Relaxed point defects in CdInLiO3 (Imm2)

Each is one defect in a periodic cell, named by the atoms that it adds and removes. Nearby atoms may have rearranged, and its site needn't be the most stable one. Unless it was free, the lattice is the bulk crystal's, which may come from another functional.

One O vacancy (Cd9In9Li9O26, charge +2), loosely relaxed in r2SCAN:
53
Lattice="4.8466 6.6162 4.9573 -4.8466 6.6162 4.9573 4.8466 -6.6162 4.9573" pbc="T T T"
O 1.578 0.143 1.759
O 1.549 0.064 4.654
O -1.543 4.345 4.652
O 1.549 4.347 4.654
Cd 1.628 -2.162 5.026
Cd 4.845 -2.203 4.987
Cd 4.844 2.205 5.028
Cd -1.63 6.573 5.025
Cd 1.625 6.572 5.025
Cd 4.846 6.612 4.987
Cd 1.674 2.206 5.091
O 3.269 -2.359 6.719
O 6.426 -2.348 6.715
O -0.001 2.203 6.696
O -0.001 6.594 6.688
O 3.266 6.761 6.716
Li 0 0.012 6.802
O 3.238 2.204 6.755
O 6.449 2.207 6.756
Li -0.001 4.4 6.805
Li -0.001 8.821 6.751
Li 3.247 0.119 6.855
Li 6.442 0.113 6.854
Li 3.246 4.301 6.856
Li 6.442 4.299 6.856
In 4.849 -2.048 8.138
In 4.848 6.458 8.135
O 1.658 -0.019 8.16
O 4.843 0.045 8.153
In 1.615 2.205 8.222
O -1.662 4.429 8.163
O 1.656 4.429 8.162
O 4.844 4.364 8.157
In -1.611 6.631 8.187
In 1.61 6.631 8.188
O -1.638 8.821 8.174
O 1.63 8.821 8.173
In 4.846 2.205 8.274
O -0.001 2.205 9.648
O 3.302 6.681 9.61
O 0.002 6.617 9.677
O 0.001 11.025 9.676
O 3.215 2.206 9.756
O 6.479 2.205 9.756
Cd 3.218 4.454 9.982
Cd 3.165 8.822 10.05
Li 1.981 2.21 11.47
Li 7.714 2.203 11.466
O 4.846 4.43 11.645
In 3.235 4.396 13.146
In 6.459 4.395 13.147
O 3.184 6.597 13.12
In 3.229 8.821 13.178

One O vacancy (Cd9In9Li9O26), loosely relaxed in r2SCAN:
53
Lattice="4.8466 6.6162 4.9573 -4.8466 6.6162 4.9573 4.8466 -6.6162 4.9573" pbc="T T T"
O 1.615 0.073 1.727
Li 1.701 2.194 1.966
In 0.004 0.005 3.213
O 0.005 2.207 3.215
O 1.618 -0.002 4.708
O -1.606 4.417 4.708
O 1.615 4.417 4.708
Cd 4.849 -6.422 4.963
Cd 4.85 -2.4 4.963
Cd 1.615 -2.205 5.013
Cd -1.613 2.207 5.019
Cd 1.618 2.207 5.02
Cd 4.847 2.205 5.021
Cd -1.61 6.621 5.013
Cd 1.615 6.621 5.014
O 3.235 -2.28 6.689
O 6.462 -2.254 6.684
O 0.004 2.206 6.677
O 3.224 2.205 6.708
O 6.474 2.203 6.706
O 0.003 6.629 6.712
O 3.237 6.67 6.69
Li 3.254 0.002 6.778
Li 6.425 -0.017 6.757
Li 0.002 4.418 6.776
Li 3.259 4.429 6.77
Li 6.429 4.414 6.764
Li 0.003 8.823 6.831
Li 3.153 8.833 6.925
O 1.629 -0.007 8.125
O 4.846 -0.009 8.141
O -1.62 4.421 8.129
O 1.629 4.421 8.126
O 4.853 4.422 8.14
In 1.609 -2.189 8.208
In 4.852 -2.209 8.169
In -1.593 2.206 8.198
In 1.597 2.208 8.203
In 4.85 2.206 8.182
In -1.602 6.602 8.208
In 1.612 6.603 8.208
O -1.595 8.824 8.183
O 1.599 8.822 8.185
O 3.24 2.207 9.658
O 6.464 2.206 9.658
O 0.007 6.548 9.704
O 3.243 6.613 9.667
O 0.006 11.095 9.705
Cd 3.237 4.41 9.97
O 4.85 4.398 11.669
Li 4.85 6.61 11.735
O 3.232 6.609 13.095
In 3.243 4.427 13.163

One O vacancy (Cd9In9Li9O26, charge +1, atomic moments summing to 0.6 μB), loosely relaxed in r2SCAN:
53
Lattice="4.8466 6.6162 4.9573 -4.8466 6.6162 4.9573 4.8466 -6.6162 4.9573" pbc="T T T"
Cd -0.001 0.001 0.051
O 1.598 0.134 1.756
O 1.596 0.025 4.695
O -1.592 4.383 4.693
O 1.593 4.384 4.693
Cd 1.62 -2.172 5.019
Cd 4.845 -2.207 5.009
Cd 1.614 2.205 5.037
Cd 4.845 2.206 5.021
Cd -1.623 6.583 5.019
Cd 1.62 6.583 5.019
O 3.247 -2.349 6.713
O 6.445 -2.342 6.713
O -0.001 2.203 6.721
O 3.231 2.205 6.732
O 6.458 2.206 6.734
O -0.001 6.6 6.696
O 3.247 6.755 6.712
Li -0.001 0.007 6.803
Li 3.244 0.096 6.844
Li 6.444 0.09 6.843
Li 3.244 4.322 6.844
Li 6.446 4.322 6.844
Li -0.001 4.404 6.804
Li -0.001 8.821 6.756
O 4.844 0.006 8.143
O 4.844 4.405 8.146
In 4.846 -2.161 8.172
O 1.647 -0.011 8.155
In -1.615 2.205 8.21
In 1.615 2.205 8.21
In 4.845 2.206 8.242
O -1.648 4.42 8.156
O 1.646 4.42 8.156
In -1.613 6.624 8.192
In 1.613 6.625 8.191
In 4.846 6.573 8.174
O -1.614 8.821 8.169
O 1.608 8.821 8.169
O 0.001 2.205 9.653
O 3.221 2.205 9.742
O 6.473 2.205 9.742
O 0.002 6.61 9.681
O 3.253 6.643 9.651
O 0.001 11.032 9.68
Cd 3.225 4.444 9.976
Cd 3.226 8.821 9.997
Li 1.961 2.207 11.488
Li 7.732 2.206 11.485
O 4.846 4.423 11.652
In 3.234 4.402 13.148
In 6.46 4.401 13.15
O 3.197 6.606 13.112

One O vacancy (Cd9In9Li9O26, charge +2), relaxed in HSE06:
53
Lattice="4.8466 6.6162 4.9573 -4.8466 6.6162 4.9573 4.8466 -6.6162 4.9573" pbc="T T T"
O 1.583 0.138 1.752
O 1.551 0.071 4.633
O -1.545 4.339 4.631
O 1.551 4.342 4.632
Cd 1.629 -2.158 5.032
Cd 4.845 -2.201 4.989
Cd 4.843 2.207 5.032
Cd -1.633 6.569 5.031
Cd 1.629 6.569 5.031
Cd 4.845 6.613 4.988
Cd 1.681 2.207 5.103
O 3.263 -2.357 6.711
O 6.43 -2.351 6.71
O -0.002 2.202 6.696
O -0.002 6.598 6.686
O 3.262 6.759 6.71
Li 0 0.006 6.826
O 3.238 2.203 6.764
O 6.449 2.204 6.765
Li -0.001 4.405 6.827
Li 0 8.822 6.779
Li 3.24 0.127 6.876
Li 6.449 0.12 6.875
Li 3.239 4.291 6.875
Li 6.449 4.288 6.876
In 4.848 -2.047 8.124
In 4.848 6.458 8.124
O 1.658 -0.02 8.167
O 4.843 0.055 8.152
In -1.615 2.205 8.219
In 1.615 2.206 8.219
O -1.663 4.431 8.168
O 1.656 4.431 8.167
O 4.843 4.356 8.154
In -1.612 6.634 8.183
In 1.612 6.634 8.183
O -1.637 8.822 8.177
O 1.63 8.821 8.177
In 4.846 2.205 8.282
O 0.002 2.206 9.625
O 3.302 6.689 9.588
O 3.213 2.206 9.741
O 6.484 2.206 9.74
O 0.002 6.623 9.655
O 0.003 11.022 9.654
Cd 3.214 4.459 9.988
Cd 3.157 8.823 10.061
Li 1.995 2.207 11.47
Li 7.698 2.204 11.467
O 4.845 4.424 11.643
In 3.234 4.394 13.141
In 6.46 4.393 13.141
O 3.185 6.596 13.125

One O vacancy (Cd9In9Li9O26, charge +1, atomic moments summing to 0.6 μB), relaxed in HSE06:
53
Lattice="4.8466 6.6162 4.9573 -4.8466 6.6162 4.9573 4.8466 -6.6162 4.9573" pbc="T T T"
Cd -0.001 0.003 0.051
O 1.595 0.13 1.758
O 1.591 0.032 4.672
O -1.585 4.378 4.67
O 1.59 4.38 4.671
Cd 1.621 -2.172 5.023
Cd 4.845 -2.208 5.008
Cd 1.621 2.206 5.045
Cd 4.844 2.206 5.021
Cd -1.625 6.583 5.022
Cd 1.621 6.584 5.023
O 3.251 -2.348 6.716
O 6.442 -2.34 6.716
O -0.003 2.203 6.718
O 3.233 2.203 6.737
O 6.455 2.205 6.739
O -0.002 6.601 6.696
O 3.25 6.751 6.715
Li -0.001 0.006 6.832
Li -0.002 4.406 6.832
Li -0.001 8.822 6.791
Li 3.239 0.097 6.858
Li 6.45 0.092 6.857
Li 3.238 4.319 6.859
Li 6.451 4.32 6.859
O 4.844 0.02 8.144
O 4.844 4.392 8.146
In 4.847 -2.131 8.161
O 1.646 -0.011 8.159
In -1.613 2.205 8.205
In 1.613 2.205 8.204
In 4.845 2.206 8.24
O -1.648 4.42 8.16
O 1.645 4.42 8.159
In 4.847 6.543 8.162
In -1.613 6.625 8.188
In 1.614 6.626 8.187
O -1.618 8.822 8.171
O 1.612 8.821 8.172
O 0.002 2.206 9.634
O 3.259 6.649 9.629
O 3.222 2.205 9.721
O 6.475 2.206 9.721
O 0.002 6.611 9.658
O 0.003 11.032 9.658
Cd 3.223 4.444 9.979
Cd 3.217 8.822 10.005
Li 1.965 2.206 11.498
Li 7.727 2.205 11.495
O 4.845 4.421 11.653
In 3.234 4.402 13.145
In 6.46 4.401 13.145
O 3.198 6.607 13.116

One O vacancy (Cd9In9Li9O26), loosely relaxed in HSE06:
53
Lattice="4.8466 6.6162 4.9573 -4.8466 6.6162 4.9573 4.8466 -6.6162 4.9573" pbc="T T T"
Cd -0.001 0.005 0.071
O 1.615 0.103 1.76
In 0.001 0.045 3.252
O 1.655 -0.005 4.717
O -1.643 4.416 4.71
O 1.645 4.417 4.714
Cd 1.605 -2.187 5.008
Cd 4.845 -2.208 5.026
Cd -1.557 2.206 4.988
Cd 1.544 2.208 4.981
Cd 4.843 2.206 5.021
Cd -1.605 6.599 5.005
Cd 1.604 6.599 5.005
O 3.237 -2.326 6.721
O 6.459 -2.305 6.716
O -0.003 2.204 6.744
O 3.226 2.203 6.712
O 6.463 2.206 6.711
O -0.002 6.618 6.703
O 3.231 6.715 6.718
Li 3.226 0.033 6.816
Li 6.459 0.015 6.817
Li 3.234 4.399 6.821
Li 6.462 4.391 6.823
Li -0.004 8.822 6.812
Li -0.005 0.008 6.857
Li 0 4.405 6.855
In 4.85 -2.236 8.206
O 1.626 -0.002 8.155
O 4.844 -0.013 8.153
In 1.615 2.207 8.183
In 4.85 2.206 8.188
O -1.626 4.413 8.156
O 1.624 4.413 8.156
O 4.847 4.43 8.157
In -1.602 6.617 8.193
In 1.603 6.617 8.194
O -1.602 8.823 8.164
O 1.599 8.822 8.166
O 0.004 2.206 9.652
O 3.229 2.208 9.692
O 6.472 2.207 9.695
O 0.002 6.607 9.674
O 3.198 6.612 9.672
O 0.002 11.038 9.671
Cd 3.24 4.431 9.962
Li 1.933 2.202 11.512
Li 7.755 2.207 11.516
O 4.843 4.405 11.663
In 6.452 4.411 13.149
O 3.222 6.615 13.113
In 3.23 8.821 13.143
In 3.238 4.412 13.151
